Relaxed structures from a DFT study of an adlayer of NH2 on Al-terminated Al3Ti(110)

They can include metastable forms and reference structures, such as a clean host or a free molecule. Learned potentials proposed many of the starting structures, and made any amorphous part.

A slab (Al66H28N14Ti18), relaxed in rev-vdW-DF2 with the first 48 atoms held:
126
Lattice="10.842 0 0 -2.7105 12.9145 0 0 0 25" pbc="T T F"
Al 1.355 2.152 6
Al 4.066 2.152 6
Al 6.776 2.152 6
Al 9.487 2.152 6
Al -1.355 6.457 6
Al 1.355 6.457 6
Al 4.066 6.457 6
Al 6.776 6.457 6
Al -1.355 10.762 6
Al 1.355 10.762 6
Al 4.066 10.762 6
Al 6.776 10.762 6
Al 0 0 7.355
Ti 2.711 0 7.355
Al 5.421 0 7.355
Ti 8.132 0 7.355
Ti 0 4.305 7.355
Al 2.71 4.305 7.355
Ti 5.421 4.305 7.355
Al 8.132 4.305 7.355
Al 0 8.61 7.355
Ti 2.711 8.61 7.355
Al 5.421 8.61 7.355
Ti 8.131 8.61 7.355
Al 1.355 2.152 8.71
Al 4.066 2.152 8.71
Al 6.776 2.152 8.71
Al 9.487 2.152 8.71
Al -1.355 6.457 8.71
Al 1.355 6.457 8.71
Al 4.066 6.457 8.71
Al 6.776 6.457 8.71
Al -1.355 10.762 8.71
Al 1.355 10.762 8.71
Al 4.066 10.762 8.71
Al 6.776 10.762 8.71
Ti 0 0 10.066
Al 2.711 0 10.066
Ti 5.421 0 10.066
Al 8.132 0 10.066
Al 0 4.305 10.066
Ti 2.71 4.305 10.066
Al 5.421 4.305 10.066
Ti 8.132 4.305 10.066
Ti 0 8.61 10.066
Al 2.711 8.61 10.066
Ti 5.421 8.61 10.066
Al 8.131 8.61 10.066
Al 1.338 2.146 11.446
Al 6.756 2.163 11.45
Al 4.04 6.441 11.399
Al 9.481 6.46 11.415
Al 1.361 10.757 11.432
Al 6.789 10.762 11.395
Al 4.052 2.177 11.46
Al 9.47 2.164 11.491
Al 1.332 6.439 11.493
Al 6.761 6.473 11.486
Al -1.333 10.767 11.465
Al 4.061 10.752 11.542
Ti 8.118 0.022 12.732
Ti 2.72 0.076 12.705
Ti -0.045 4.27 12.711
Ti 5.361 4.325 12.677
Ti 2.666 8.534 12.687
Ti 8.118 8.588 12.712
Al 5.404 0.014 12.802
Al 2.696 4.366 12.794
Al 8.104 4.38 12.77
Al 5.405 8.617 12.85
Al -2.673 12.832 12.773
Al -0.032 8.59 12.865
Al 1.538 10.783 14.033
Al 6.609 10.879 14.027
Al 9.385 6.413 14.12
Al 3.962 6.473 14.121
Al 1.311 2.219 14.24
Al 6.864 2.244 14.21
Al -1.488 10.672 14.241
Al 9.482 1.832 14.309
Al 3.979 2.077 14.269
H 0.955 5.209 14.457
H 6.366 5.24 14.453
H 3.632 9.651 14.843
N 0.286 5.875 14.94
N 5.696 5.912 14.919
Al 4.321 12.031 14.966
Al 1.426 7.494 15.093
Al 6.886 7.516 15.061
N 3.095 10.477 15.185
N 0.109 11.021 15.331
N 5.451 2.018 15.539
N 8.277 2.783 15.536
N 7.874 10.83 15.542
N 0.066 1.461 15.608
N 2.65 2.808 15.572
H 8.483 3.778 15.648
H 0.111 11.978 15.71
H 2.748 3.808 15.77
H 0.081 5.431 15.847
H 5.49 5.493 15.839
H 0.293 0.494 15.85
N 8.413 6.496 15.854
N 3.038 6.629 15.883
H 5.64 1.184 16.13
H 7.667 9.979 16.1
H 2.769 10.229 16.131
H 0.274 10.348 16.106
H 5.409 2.829 16.169
H 7.802 11.629 16.187
H 8.172 5.639 16.373
H 3.61 7.287 16.436
H 0.003 2.009 16.474
H 2.634 2.296 16.464
H 8.143 2.36 16.464
H 2.878 5.814 16.496
H 8.937 7.087 16.514
N 0.749 8.388 16.612
N 6.322 8.427 16.585
H 5.619 9.167 16.602
H -0.261 8.528 16.689
N 4.244 12.575 16.744
H 7.685 0.244 17.151
H 1.067 8.047 17.523
H 6.402 8.03 17.523
H 3.888 11.965 17.481

A slab (Al66H28N14Ti18), relaxed in rev-vdW-DF2 with the first 48 atoms held:
126
Lattice="10.842 0 0 -2.7105 12.9145 0 0 0 25" pbc="T T F"
Al 1.355 2.152 6
Al 4.066 2.152 6
Al 6.776 2.152 6
Al 9.487 2.152 6
Al -1.355 6.457 6
Al 1.355 6.457 6
Al 4.066 6.457 6
Al 6.776 6.457 6
Al -1.355 10.762 6
Al 1.355 10.762 6
Al 4.066 10.762 6
Al 6.776 10.762 6
Al 0 0 7.355
Ti 2.711 0 7.355
Al 5.421 0 7.355
Ti 8.132 0 7.355
Ti 0 4.305 7.355
Al 2.71 4.305 7.355
Ti 5.421 4.305 7.355
Al 8.132 4.305 7.355
Al 0 8.61 7.355
Ti 2.711 8.61 7.355
Al 5.421 8.61 7.355
Ti 8.131 8.61 7.355
Al 1.355 2.152 8.71
Al 4.066 2.152 8.71
Al 6.776 2.152 8.71
Al 9.487 2.152 8.71
Al -1.355 6.457 8.71
Al 1.355 6.457 8.71
Al 4.066 6.457 8.71
Al 6.776 6.457 8.71
Al -1.355 10.762 8.71
Al 1.355 10.762 8.71
Al 4.066 10.762 8.71
Al 6.776 10.762 8.71
Ti 0 0 10.066
Al 2.711 0 10.066
Ti 5.421 0 10.066
Al 8.132 0 10.066
Al 0 4.305 10.066
Ti 2.71 4.305 10.066
Al 5.421 4.305 10.066
Ti 8.132 4.305 10.066
Ti 0 8.61 10.066
Al 2.711 8.61 10.066
Ti 5.421 8.61 10.066
Al 8.131 8.61 10.066
Al 4.039 2.128 11.385
Al -1.351 6.466 11.441
Al 4.051 6.474 11.413
Al -1.326 10.741 11.445
Al 1.394 10.767 11.431
Al 4.108 10.77 11.438
Al 6.769 2.135 11.466
Al 1.349 2.168 11.542
Al 9.465 2.163 11.453
Al 1.364 6.483 11.523
Al 6.76 6.464 11.477
Al 6.817 10.781 11.455
Ti 5.375 4.301 12.732
Al 5.465 8.639 12.746
Ti 2.794 8.698 12.687
Ti 0.028 12.845 12.688
Ti 5.426 12.877 12.698
Al -0.007 0.086 12.79
Al 5.419 0.051 12.799
Ti -0.034 4.398 12.831
Al 2.696 4.36 12.797
Al 8.122 4.353 12.775
Al 0.077 8.604 12.774
Ti 8.205 8.555 12.831
Al 3.911 2.121 14.001
Al 4.272 6.603 14.075
Al 9.659 2.192 14.179
Al 6.524 2.286 14.185
Al 1.38 10.773 14.248
Al -1.283 10.894 14.184
Al 6.712 10.864 14.193
Al 4.076 10.886 14.256
H 1.703 0.767 14.528
Al 9.343 6.038 14.697
H 2.09 8.054 14.69
N 8.362 7.756 14.807
Al 1.215 3.109 14.921
Al 6.409 5.105 14.9
Al 1.255 5.77 14.867
N 2.334 1.508 14.95
N 2.589 7.174 15.01
H 7.392 7.706 15.137
H 8.006 0.617 15.175
N 8.043 1.665 15.181
H 8.847 8.398 15.443
N 5.419 10.127 15.522
N 8.12 11.257 15.509
N 5.109 1.98 15.572
N -0.011 10.21 15.574
N 2.717 11.297 15.633
H 5.328 9.117 15.666
H 0.017 9.219 15.833
H 8.076 12.227 15.837
H 2.61 1.15 15.875
N 5.315 6.456 15.862
N -0.164 2.29 16.006
H 3.104 4.377 16.029
N 8.036 5.164 15.99
H 2.862 7.406 15.976
H 2.692 12.252 16.004
H 5.074 1.124 16.144
N 2.08 4.412 16.118
N -0.124 6.462 16.105
H 8.051 1.915 16.181
H 5.053 2.787 16.207
H 8.369 4.218 16.203
H 5.719 7.284 16.331
H 8.123 10.645 16.335
H 5.448 10.592 16.44
H 2.745 10.654 16.433
H -0.004 10.762 16.443
H -0.023 7.421 16.466
H 0.038 1.442 16.555
H 10.146 2.917 16.622
H 4.742 5.991 16.583
H 7.937 5.659 16.885
H -0.263 5.87 16.934
H 1.849 4.405 17.117

A slab (Al66H28N14Ti18), relaxed in rev-vdW-DF2 with the first 48 atoms held:
126
Lattice="10.842 0 0 -2.7105 12.9145 0 0 0 25" pbc="T T F"
Al 1.355 2.152 6
Al 4.066 2.152 6
Al 6.776 2.152 6
Al 9.487 2.152 6
Al -1.355 6.457 6
Al 1.355 6.457 6
Al 4.066 6.457 6
Al 6.776 6.457 6
Al -1.355 10.762 6
Al 1.355 10.762 6
Al 4.066 10.762 6
Al 6.776 10.762 6
Al 0 0 7.355
Ti 2.711 0 7.355
Al 5.421 0 7.355
Ti 8.132 0 7.355
Ti 0 4.305 7.355
Al 2.71 4.305 7.355
Ti 5.421 4.305 7.355
Al 8.132 4.305 7.355
Al 0 8.61 7.355
Ti 2.711 8.61 7.355
Al 5.421 8.61 7.355
Ti 8.131 8.61 7.355
Al 1.355 2.152 8.71
Al 4.066 2.152 8.71
Al 6.776 2.152 8.71
Al 9.487 2.152 8.71
Al -1.355 6.457 8.71
Al 1.355 6.457 8.71
Al 4.066 6.457 8.71
Al 6.776 6.457 8.71
Al -1.355 10.762 8.71
Al 1.355 10.762 8.71
Al 4.066 10.762 8.71
Al 6.776 10.762 8.71
Ti 0 0 10.066
Al 2.711 0 10.066
Ti 5.421 0 10.066
Al 8.132 0 10.066
Al 0 4.305 10.066
Ti 2.71 4.305 10.066
Al 5.421 4.305 10.066
Ti 8.132 4.305 10.066
Ti 0 8.61 10.066
Al 2.711 8.61 10.066
Ti 5.421 8.61 10.066
Al 8.131 8.61 10.066
Al 4.039 2.128 11.385
Al -1.352 6.466 11.441
Al 4.051 6.474 11.412
Al -1.326 10.741 11.445
Al 1.395 10.767 11.431
Al 4.108 10.771 11.438
Al 6.769 2.135 11.467
Al 1.349 2.168 11.541
Al 9.465 2.163 11.453
Al 1.363 6.483 11.522
Al 6.76 6.464 11.478
Al 6.817 10.782 11.455
Ti 5.374 4.301 12.731
Al 5.465 8.638 12.746
Ti 2.794 8.697 12.687
Ti 0.028 12.845 12.688
Ti 5.427 12.878 12.698
Al -0.007 0.087 12.79
Al 5.42 0.051 12.799
Ti -0.035 4.398 12.832
Al 2.696 4.36 12.798
Al 8.121 4.353 12.774
Al 0.077 8.604 12.774
Ti 8.206 8.555 12.831
Al 3.912 2.121 14
Al 4.268 6.601 14.075
Al 9.659 2.193 14.18
Al 6.524 2.287 14.186
Al 1.38 10.774 14.247
Al -1.282 10.895 14.184
Al 6.713 10.867 14.193
Al 4.077 10.886 14.255
H 1.703 0.767 14.527
Al 9.341 6.041 14.696
H 2.083 8.051 14.683
N 8.359 7.758 14.807
N 2.335 1.506 14.949
Al 1.216 3.108 14.921
Al 6.407 5.106 14.899
Al 1.252 5.768 14.868
N 2.584 7.173 15.007
H 7.39 7.71 15.14
H 8.005 0.616 15.17
N 8.044 1.665 15.179
H 8.847 8.4 15.442
N 5.42 10.127 15.521
N 8.121 11.258 15.51
N 5.11 1.981 15.572
N -0.009 10.212 15.574
N 2.718 11.296 15.631
H 5.331 9.117 15.665
H 0.02 9.221 15.834
H 8.078 12.228 15.839
H 2.612 1.146 15.873
N 5.31 6.453 15.862
N -0.161 2.285 16.007
H 3.103 4.377 16.03
N 8.033 5.168 15.989
H 2.857 7.411 15.972
H 2.694 12.249 16.006
H 5.076 1.125 16.145
N 2.079 4.411 16.119
N -0.127 6.462 16.105
H 8.053 1.91 16.18
H 5.051 2.788 16.207
H 8.368 4.223 16.203
H 5.712 7.28 16.334
H 8.125 10.645 16.335
H 5.448 10.592 16.44
H 2.746 10.65 16.431
H -0.002 10.764 16.444
H -0.024 7.42 16.467
H 0.043 1.434 16.55
H 10.149 2.908 16.627
H 4.736 5.987 16.581
H 7.933 5.664 16.883
H -0.269 5.869 16.933
H 1.848 4.403 17.118

A slab (Al66H32N16Ti18), relaxed in rev-vdW-DF2 with the first 48 atoms held:
132
Lattice="10.842 0 0 -2.7105 12.9145 0 0 0 25" pbc="T T F"
Al 1.355 2.152 6
Al 4.066 2.152 6
Al 6.776 2.152 6
Al 9.487 2.152 6
Al -1.355 6.457 6
Al 1.355 6.457 6
Al 4.066 6.457 6
Al 6.776 6.457 6
Al -1.355 10.762 6
Al 1.355 10.762 6
Al 4.066 10.762 6
Al 6.776 10.762 6
Al 0 0 7.355
Ti 2.711 0 7.355
Al 5.421 0 7.355
Ti 8.132 0 7.355
Ti 0 4.305 7.355
Al 2.71 4.305 7.355
Ti 5.421 4.305 7.355
Al 8.132 4.305 7.355
Al 0 8.61 7.355
Ti 2.711 8.61 7.355
Al 5.421 8.61 7.355
Ti 8.131 8.61 7.355
Al 1.355 2.152 8.71
Al 4.066 2.152 8.71
Al 6.776 2.152 8.71
Al 9.487 2.152 8.71
Al -1.355 6.457 8.71
Al 1.355 6.457 8.71
Al 4.066 6.457 8.71
Al 6.776 6.457 8.71
Al -1.355 10.762 8.71
Al 1.355 10.762 8.71
Al 4.066 10.762 8.71
Al 6.776 10.762 8.71
Ti 0 0 10.066
Al 2.711 0 10.066
Ti 5.421 0 10.066
Al 8.132 0 10.066
Al 0 4.305 10.066
Ti 2.71 4.305 10.066
Al 5.421 4.305 10.066
Ti 8.132 4.305 10.066
Ti 0 8.61 10.066
Al 2.711 8.61 10.066
Ti 5.421 8.61 10.066
Al 8.131 8.61 10.066
Al 1.335 2.137 11.437
Al 6.77 2.152 11.429
Al 9.462 6.453 11.402
Al 1.332 10.751 11.419
Al 6.739 10.755 11.406
Al 9.473 2.148 11.518
Al 4.054 2.166 11.512
Al 1.316 6.474 11.515
Al 4.052 6.487 11.473
Al 6.773 6.505 11.462
Al -1.384 10.777 11.494
Al 4.037 10.781 11.516
Ti -0.051 4.292 12.673
Al 2.684 4.369 12.734
Ti 5.417 4.38 12.652
Ti 8.078 8.669 12.68
Ti -0.048 12.898 12.684
Ti 5.377 12.906 12.716
Al 8.118 4.324 12.817
Ti 2.646 8.571 12.76
Al -0.035 8.681 12.792
Al 5.4 8.668 12.778
Al -0.015 0.072 12.867
Al 5.393 0.132 12.871
Al -1.3 6.512 14.017
Al 6.692 2.317 14.143
Al 6.655 10.785 14.091
Al 1.299 10.886 14.109
Al 1.43 2.316 14.151
Al 6.583 6.403 14.196
Al 3.849 6.413 14.395
H -1.742 9.509 14.427
H 3.691 9.666 14.372
H 8.956 0.977 14.605
H 3.709 1.253 14.717
H 0.827 5.251 14.689
Al 1.422 7.625 14.941
N 8.389 10.159 14.872
N 3.022 10.302 14.893
N 8.366 1.733 15.039
Al 4.296 3.601 14.958
N 3.14 2.018 15.139
Al 9.59 3.235 15.111
N 0.286 6.054 15.095
Al -1.331 11.785 15.072
Al 4.207 11.856 15.068
N 8.163 6.516 15.366
N 5.302 7.072 15.574
H 5.352 8.085 15.703
N 0.402 2.451 15.81
H 8.18 9.74 15.79
H 2.868 9.856 15.806
N 0.297 10.945 15.803
H 8.039 1.329 15.936
N 5.849 2.892 15.896
N 3.377 5.041 15.925
N 5.732 10.823 15.861
H 2.371 4.868 16.024
H 8.202 5.671 15.99
H 0.012 5.775 16.047
H 8.124 7.355 15.957
H 2.898 1.697 16.089
H 6.508 3.615 16.222
H 0.438 1.542 16.322
H 0.229 10.03 16.288
H 0.843 3.131 16.443
H 5.494 9.959 16.369
H 0.79 11.579 16.447
H 5.421 6.625 16.492
H 6.295 11.379 16.518
H 5.401 0.207 16.649
H 5.808 2.17 16.629
N -2.023 12.557 16.648
N 3.641 12.746 16.624
N 8.851 4.064 16.676
N 1.219 8.183 16.714
H 7.817 12.734 16.751
H 3.698 5.344 16.851
H 1.857 8.794 17.225
H 8.485 3.353 17.32
H 9.474 4.63 17.262
H 0.828 7.534 17.398
H -1.699 12.164 17.535
H 3.793 12.262 17.514

A slab (Al66H32N16Ti18), relaxed in rev-vdW-DF2 with the first 48 atoms held:
132
Lattice="10.842 0 0 -2.7105 12.9145 0 0 0 25" pbc="T T F"
Al 1.355 2.152 6
Al 4.066 2.152 6
Al 6.776 2.152 6
Al 9.487 2.152 6
Al -1.355 6.457 6
Al 1.355 6.457 6
Al 4.066 6.457 6
Al 6.776 6.457 6
Al -1.355 10.762 6
Al 1.355 10.762 6
Al 4.066 10.762 6
Al 6.776 10.762 6
Al 0 0 7.355
Ti 2.711 0 7.355
Al 5.421 0 7.355
Ti 8.132 0 7.355
Ti 0 4.305 7.355
Al 2.71 4.305 7.355
Ti 5.421 4.305 7.355
Al 8.132 4.305 7.355
Al 0 8.61 7.355
Ti 2.711 8.61 7.355
Al 5.421 8.61 7.355
Ti 8.131 8.61 7.355
Al 1.355 2.152 8.71
Al 4.066 2.152 8.71
Al 6.776 2.152 8.71
Al 9.487 2.152 8.71
Al -1.355 6.457 8.71
Al 1.355 6.457 8.71
Al 4.066 6.457 8.71
Al 6.776 6.457 8.71
Al -1.355 10.762 8.71
Al 1.355 10.762 8.71
Al 4.066 10.762 8.71
Al 6.776 10.762 8.71
Ti 0 0 10.066
Al 2.711 0 10.066
Ti 5.421 0 10.066
Al 8.132 0 10.066
Al 0 4.305 10.066
Ti 2.71 4.305 10.066
Al 5.421 4.305 10.066
Ti 8.132 4.305 10.066
Ti 0 8.61 10.066
Al 2.711 8.61 10.066
Ti 5.421 8.61 10.066
Al 8.131 8.61 10.066
Al 1.334 2.133 11.449
Al 6.766 2.155 11.425
Al 9.465 6.453 11.401
Al 1.335 10.75 11.418
Al 6.741 10.757 11.405
Al 9.475 2.149 11.519
Al 4.05 2.163 11.517
Al 1.319 6.472 11.517
Al 4.053 6.487 11.471
Al 6.774 6.507 11.461
Al -1.381 10.773 11.495
Al 4.039 10.783 11.509
Ti 8.081 0.003 12.703
Ti -0.053 4.29 12.685
Al 2.678 4.358 12.741
Ti 5.41 4.386 12.653
Ti 8.087 8.668 12.675
Ti -0.049 12.886 12.695
Al 8.112 4.33 12.812
Ti 2.659 8.57 12.758
Al -0.027 8.679 12.794
Al 5.416 8.684 12.779
Al 10.822 0.049 12.857
Al 5.387 0.133 12.872
Al -1.31 6.52 14.018
Al 6.656 2.333 14.132
Al 6.674 10.816 14.098
Al 1.348 10.852 14.097
Al 1.396 2.273 14.175
Al 6.588 6.419 14.2
H 3.762 9.665 14.349
Al 3.862 6.419 14.389
H -1.758 9.512 14.453
H 8.92 0.978 14.584
H 0.811 5.214 14.686
H 3.667 1.279 14.782
Al 1.434 7.595 14.924
N 8.392 10.175 14.903
N 3.079 10.277 14.882
N 8.317 1.733 15.003
Al 4.296 3.628 14.97
Al 9.576 3.215 15.074
N 0.282 6.036 15.076
Al -1.267 11.756 15.091
Al 4.189 11.884 15.07
N 3.114 2.07 15.18
N 8.162 6.497 15.38
N 5.304 7.104 15.571
H 5.343 8.121 15.694
N 0.276 2.234 15.774
H 8.164 9.735 15.808
H 2.925 9.808 15.784
N 0.347 10.838 15.772
H 8.012 1.345 15.913
N 5.837 2.896 15.899
N 3.377 5.07 15.929
N 5.79 11.008 15.871
H 2.373 4.886 16.026
H 8.207 5.644 15.991
H -0.003 5.768 16.027
H 8.131 7.326 15.985
H 0.068 1.28 16.138
H 2.904 1.797 16.152
H 6.512 3.597 16.239
H 0.257 9.913 16.233
H 6.373 11.682 16.395
H 5.421 6.667 16.495
H 5.632 10.209 16.504
H 0.821 11.446 16.454
H 5.271 0.157 16.601
H 5.798 2.141 16.601
H 0.686 2.753 16.562
N 3.535 12.763 16.596
N 8.887 4.042 16.662
N 1.255 8.12 16.709
N -2.068 12.42 16.689
H 3.693 5.389 16.852
H 9.514 4.625 17.227
H 1.872 8.759 17.211
H 1.223 0.119 17.27
H 8.551 3.329 17.321
H -2.322 11.649 17.319
H 0.913 7.444 17.395
H 3.722 12.329 17.503

A slab (Al66H32N16Ti18), relaxed in rev-vdW-DF2 with the first 48 atoms held:
132
Lattice="10.842 0 0 -2.7105 12.9145 0 0 0 25" pbc="T T F"
Al 1.355 2.152 6
Al 4.066 2.152 6
Al 6.776 2.152 6
Al 9.487 2.152 6
Al -1.355 6.457 6
Al 1.355 6.457 6
Al 4.066 6.457 6
Al 6.776 6.457 6
Al -1.355 10.762 6
Al 1.355 10.762 6
Al 4.066 10.762 6
Al 6.776 10.762 6
Al 0 0 7.355
Ti 2.711 0 7.355
Al 5.421 0 7.355
Ti 8.132 0 7.355
Ti 0 4.305 7.355
Al 2.71 4.305 7.355
Ti 5.421 4.305 7.355
Al 8.132 4.305 7.355
Al 0 8.61 7.355
Ti 2.711 8.61 7.355
Al 5.421 8.61 7.355
Ti 8.131 8.61 7.355
Al 1.355 2.152 8.71
Al 4.066 2.152 8.71
Al 6.776 2.152 8.71
Al 9.487 2.152 8.71
Al -1.355 6.457 8.71
Al 1.355 6.457 8.71
Al 4.066 6.457 8.71
Al 6.776 6.457 8.71
Al -1.355 10.762 8.71
Al 1.355 10.762 8.71
Al 4.066 10.762 8.71
Al 6.776 10.762 8.71
Ti 0 0 10.066
Al 2.711 0 10.066
Ti 5.421 0 10.066
Al 8.132 0 10.066
Al 0 4.305 10.066
Ti 2.71 4.305 10.066
Al 5.421 4.305 10.066
Ti 8.132 4.305 10.066
Ti 0 8.61 10.066
Al 2.711 8.61 10.066
Ti 5.421 8.61 10.066
Al 8.131 8.61 10.066
Al 6.751 2.138 11.425
Al 1.351 2.15 11.434
Al 4.038 6.457 11.383
Al 1.316 10.753 11.409
Al 6.756 10.75 11.421
Al 4.049 2.145 11.518
Al 9.479 2.166 11.515
Al 1.352 6.503 11.477
Al 6.737 6.479 11.511
Al 9.475 6.48 11.474
Al -1.382 10.77 11.527
Al 4.039 10.78 11.491
Ti 5.363 4.304 12.666
Ti -0.002 4.375 12.67
Al 8.1 4.368 12.729
Ti 2.668 8.672 12.675
Ti -0.051 12.896 12.732
Ti 5.364 12.91 12.687
Al 10.81 0.094 12.85
Al 2.694 4.324 12.827
Al -0.015 8.642 12.792
Ti 8.075 8.559 12.762
Al 5.403 8.697 12.789
Al 5.397 0.072 12.863
Al 4.154 6.543 13.966
Al 1.251 2.257 14.133
Al 6.76 2.322 14.124
Al 1.243 10.764 14.088
Al 6.72 10.895 14.118
Al 1.187 6.35 14.238
Al 9.283 6.359 14.413
H 3.714 9.528 14.414
H -1.752 9.681 14.422
H 3.562 0.989 14.588
H 9.062 1.195 14.625
H 6.263 5.236 14.651
Al 9.666 3.505 14.922
Al 6.841 7.594 14.949
N 2.994 10.163 14.866
N 8.43 10.325 14.939
N 2.962 1.739 15.022
N 8.461 1.942 15.045
Al 4.143 3.283 15.09
N 5.7 6.022 15.062
Al 4.091 11.802 15.068
Al -1.203 11.853 15.115
N 2.801 6.646 15.346
N -0.107 7.015 15.601
H -0.061 8.029 15.734
N 5.788 2.519 15.824
H 2.748 7.555 15.819
H 2.792 9.744 15.786
H 8.246 9.862 15.839
N 0.33 10.759 15.845
N 5.731 11.009 15.815
N 0.267 2.572 15.858
N 8.805 4.956 15.932
H 2.753 1.394 15.97
H 8.245 1.604 15.995
H 5.338 5.695 15.972
H 7.795 4.826 16.051
H 3.03 5.932 16.069
H 5.819 1.615 16.345
H 0.048 1.684 16.347
H 0.071 9.884 16.325
H 5.687 10.111 16.335
H 6.279 3.199 16.42
H 6.236 11.683 16.41
H 0.873 3.13 16.471
H -0.005 6.569 16.522
H 0.882 11.289 16.533
N 3.369 12.599 16.618
N 3.564 4.172 16.671
N 6.608 8.176 16.711
N -1.958 12.619 16.682
H 2.359 12.744 16.688
H 2.564 4.256 16.87
H 9.153 5.231 16.858
H 1.332 0.331 17.25
H 7.305 8.689 17.252
H -2.261 11.895 17.345
H 6.131 7.553 17.366
H 3.987 3.803 17.528
H 3.679 12.223 17.518

A slab (Al66H32N16Ti18), relaxed in rev-vdW-DF2 with the first 48 atoms held:
132
Lattice="10.842 0 0 -2.7105 12.9145 0 0 0 25" pbc="T T F"
Al 1.355 2.152 6
Al 4.066 2.152 6
Al 6.776 2.152 6
Al 9.487 2.152 6
Al -1.355 6.457 6
Al 1.355 6.457 6
Al 4.066 6.457 6
Al 6.776 6.457 6
Al -1.355 10.762 6
Al 1.355 10.762 6
Al 4.066 10.762 6
Al 6.776 10.762 6
Al 0 0 7.355
Ti 2.711 0 7.355
Al 5.421 0 7.355
Ti 8.132 0 7.355
Ti 0 4.305 7.355
Al 2.71 4.305 7.355
Ti 5.421 4.305 7.355
Al 8.132 4.305 7.355
Al 0 8.61 7.355
Ti 2.711 8.61 7.355
Al 5.421 8.61 7.355
Ti 8.131 8.61 7.355
Al 1.355 2.152 8.71
Al 4.066 2.152 8.71
Al 6.776 2.152 8.71
Al 9.487 2.152 8.71
Al -1.355 6.457 8.71
Al 1.355 6.457 8.71
Al 4.066 6.457 8.71
Al 6.776 6.457 8.71
Al -1.355 10.762 8.71
Al 1.355 10.762 8.71
Al 4.066 10.762 8.71
Al 6.776 10.762 8.71
Ti 0 0 10.066
Al 2.711 0 10.066
Ti 5.421 0 10.066
Al 8.132 0 10.066
Al 0 4.305 10.066
Ti 2.71 4.305 10.066
Al 5.421 4.305 10.066
Ti 8.132 4.305 10.066
Ti 0 8.61 10.066
Al 2.711 8.61 10.066
Ti 5.421 8.61 10.066
Al 8.131 8.61 10.066
Al 1.334 2.137 11.437
Al 6.77 2.152 11.429
Al 9.462 6.454 11.401
Al 1.332 10.75 11.419
Al 6.738 10.755 11.406
Al 9.473 2.147 11.518
Al 4.053 2.166 11.513
Al 1.315 6.474 11.515
Al 4.051 6.486 11.472
Al 6.773 6.504 11.461
Al -1.384 10.777 11.494
Al 4.037 10.781 11.516
Ti -0.053 4.292 12.673
Al 2.682 4.37 12.734
Ti 5.416 4.38 12.651
Ti 8.078 8.669 12.679
Ti -0.049 12.897 12.684
Ti 5.377 12.906 12.716
Al 8.116 4.324 12.818
Ti 2.646 8.57 12.76
Al -0.035 8.682 12.793
Al 5.401 8.667 12.779
Al -0.015 0.071 12.867
Al 5.393 0.132 12.871
Al -1.304 6.515 14.015
Al 1.428 2.314 14.15
Al 6.689 2.319 14.143
Al 6.658 10.784 14.091
Al 1.301 10.885 14.109
Al 6.584 6.405 14.196
Al 3.849 6.413 14.394
H -1.743 9.506 14.429
H 3.691 9.661 14.377
H 8.951 0.974 14.607
H 3.709 1.252 14.713
H 0.823 5.247 14.685
Al 1.42 7.622 14.939
N 8.391 10.159 14.874
N 3.022 10.3 14.894
N 8.363 1.732 15.039
Al 4.292 3.601 14.957
N 3.138 2.016 15.136
Al 9.588 3.233 15.111
N 0.282 6.05 15.091
Al -1.328 11.783 15.072
Al 4.208 11.853 15.067
N 8.162 6.515 15.368
N 5.301 7.068 15.575
H 5.353 8.081 15.71
N 0.401 2.45 15.808
H 8.181 9.74 15.792
H 2.864 9.857 15.808
N 0.3 10.944 15.804
H 8.033 1.328 15.935
N 5.846 2.895 15.897
N 3.371 5.041 15.923
N 5.733 10.82 15.859
H 2.365 4.87 16.017
H 8.206 5.669 15.991
H 0.005 5.77 16.041
H 8.125 7.352 15.96
H 2.896 1.692 16.085
H 6.504 3.62 16.222
H 0.438 1.542 16.322
H 0.232 10.028 16.289
H 0.843 3.131 16.44
H 5.493 9.955 16.366
H 0.793 11.578 16.448
H 5.42 6.617 16.492
H 6.294 11.375 16.52
H 5.406 0.211 16.647
H 5.803 2.175 16.632
N -2.018 12.556 16.648
N 3.644 12.744 16.623
N 8.851 4.066 16.676
N 1.215 8.18 16.712
H 7.822 12.73 16.752
H 3.689 5.343 16.851
H 1.863 8.779 17.224
H 8.48 3.355 17.318
H 9.481 4.622 17.264
H 0.819 7.532 17.394
H -1.691 12.164 17.534
H 3.792 12.259 17.512
